Relaxed point defects in WN2 (P6422)

Each is one defect in a periodic cell, named by the atoms that it adds and removes. Nearby atoms may have rearranged, and its site needn't be the most stable one. Unless it was free, the lattice is the bulk crystal's, which may come from another functional.

One W vacancy (N48W23, net moment 2 μB), relaxed in r2SCAN:
71
Lattice="5.8071 10.0582 0 5.8071 -10.0582 0 0 0 -12.7828" pbc="T T T"
W 5.807 5.029 -12.778
N 2.548 -1.724 -12.294
N 3.259 1.724 -12.294
N 4.764 -6.127 -11.726
N 6.85 -3.931 -11.726
N 7.618 -1.04 -11.712
N 9.803 1.04 -11.712
N 4.714 4.035 -11.664
N 6.9 6.023 -11.664
W 1.657 -2.533 -10.782
W 4.15 2.533 -10.782
W 7.323 -2.514 -10.638
W 10.098 2.514 -10.638
N 5.624 1.897 -9.784
N 5.99 8.161 -9.784
N 8.9 -2.828 -9.735
N 8.521 2.828 -9.735
N 3.032 -2.947 -9.638
N 2.775 2.947 -9.638
N 5.677 -7.825 -9.435
N 5.937 -2.233 -9.435
W 7.074 2.358 -8.683
W 4.54 7.701 -8.683
W 7.202 -7.475 -8.447
W 4.412 -2.583 -8.447
N 6.682 3.836 -7.645
N 4.932 6.222 -7.645
N 3.957 -1.089 -7.454
N 9.785 -1.03 -7.508
N 7.637 1.03 -7.508
N 1.851 1.089 -7.454
N 6.937 -6.027 -7.325
N 4.677 -4.031 -7.325
W 5.807 5.029 -6.545
W 2.904 0 -6.391
W 8.711 0 -6.391
W 5.807 -5.029 -6.238
N 4.677 4.031 -5.458
N 6.937 6.027 -5.458
N 1.851 -1.089 -5.329
N 7.637 -1.03 -5.275
N 9.785 1.03 -5.275
N 3.957 1.089 -5.329
N 4.932 -6.222 -5.138
N 6.682 -3.836 -5.138
W 4.412 2.583 -4.336
W 7.202 7.475 -4.336
W 4.54 -7.701 -4.099
W 7.074 -2.358 -4.099
N 5.937 2.233 -3.348
N 5.677 7.825 -3.348
N 2.775 -2.947 -3.145
N 3.032 2.947 -3.145
N 5.99 -8.161 -2.999
N 8.521 -2.828 -3.048
N 5.624 -1.897 -2.999
N 8.9 2.828 -3.048
W 10.098 -2.514 -2.144
W 7.323 2.514 -2.144
W 4.15 -2.533 -2.001
W 1.657 2.533 -2.001
N 6.9 -6.023 -1.119
N 4.714 -4.035 -1.119
N 9.803 -1.04 -1.07
N 7.618 1.04 -1.07
N 6.85 3.931 -1.057
N 4.764 6.127 -1.057
N 3.259 -1.724 -0.489
N 2.548 1.724 -0.489
W 5.807 -5.029 -0.005
W 8.711 0 0
